Relaxed structures: CoF2

One point defect at a time was put into CoF2: F vacancy; Co vacancy. The perfect cell has 24 atoms. Its lattice was held, and the atoms relaxed.

CoF2 (Pa-3), spin-polarized, not the ground state, relaxed in r2SCAN:
{"group": "Pa-3", "cell": {"a": 4.995}, "sites": [["Co", "4a", 0, 0, 0], ["F", "8c", 0.1542, 0.6542, 0.8458]]}

CoF2 (Pa-3), spin-polarized, not the ground state, relaxed in PBEsol:
{"group": "Pa-3", "cell": {"a": 4.973}, "sites": [["Co", "4a", 0, 0, 0], ["F", "8c", 0.1546, 0.6546, 0.8454]]}

A neutral F vacancy in CoF2 (Pa-3), 24-atom cell, spin-polarized, not the ground state, relaxed in r2SCAN:
{"group": "R3", "cell": {"a": 7.064, "c": 17.302}, "sites": [["Co", "3a", 0, 0, 0.4893], ["Co", "3a", 0, 0, 0.9949], ["Co", "9b", 0.1465, 0.8041, 0.8306], ["Co", "9b", 0.161, 0.3363, 0.3321], ["F", "3a", 0, 0, 0.1837], ["F", "3a", 0, 0, 0.3505], ["F", "3a", 0, 0, 0.6765], ["F", "9b", 0.019, 0.4297, 0.1151], ["F", "9b", 0.0544, 0.4465, 0.6037], ["F", "9b", 0.0994, 0.6994, 0.7217], ["F", "9b", 0.1226, 0.7136, 0.2226]]}

A neutral F vacancy in CoF2 (Pa-3), 24-atom cell, spin-polarized, not the ground state, relaxed in PBEsol:
{"group": "R3", "cell": {"a": 7.033, "c": 17.228}, "sites": [["Co", "3a", 0, 0, 0.4952], ["Co", "3a", 0, 0, 0.9963], ["Co", "9b", 0.153, 0.8104, 0.8312], ["Co", "9b", 0.1617, 0.3352, 0.3327], ["F", "3a", 0, 0, 0.1815], ["F", "3a", 0, 0, 0.3369], ["F", "3a", 0, 0, 0.6791], ["F", "9b", 0.0287, 0.4291, 0.1134], ["F", "9b", 0.0422, 0.2648, 0.9365], ["F", "9b", 0.0994, 0.6934, 0.7231], ["F", "9b", 0.114, 0.7125, 0.2243]]}

A neutral Co vacancy in CoF2 (Pa-3), 24-atom cell, spin-polarized, not the ground state, relaxed in r2SCAN:
{"group": "R-3", "cell": {"a": 7.064, "c": 17.302}, "sites": [["Co", "3b", 0, 0, 0.5], ["Co", "9d", 0, 0.5, 0.5], ["Co", "9e", 0, 0.5, 0], ["F", "6c", 0, 0, 0.1731], ["F", "6c", 0, 0, 0.3352], ["F", "18f", 0.0261, 0.4185, 0.6039], ["F", "18f", 0.027, 0.259, 0.4442]]}

A neutral Co vacancy in CoF2 (Pa-3), 24-atom cell, spin-polarized, not the ground state, relaxed in PBEsol:
{"group": "R-3", "cell": {"a": 7.033, "c": 17.228}, "sites": [["Co", "3b", 0, 0, 0.5], ["Co", "9d", 0, 0.5, 0.5], ["Co", "9e", 0, 0.5, 0], ["F", "6c", 0, 0, 0.1709], ["F", "6c", 0, 0, 0.3337], ["F", "18f", 0.0236, 0.2609, 0.443], ["F", "18f", 0.0247, 0.4128, 0.6036]]}
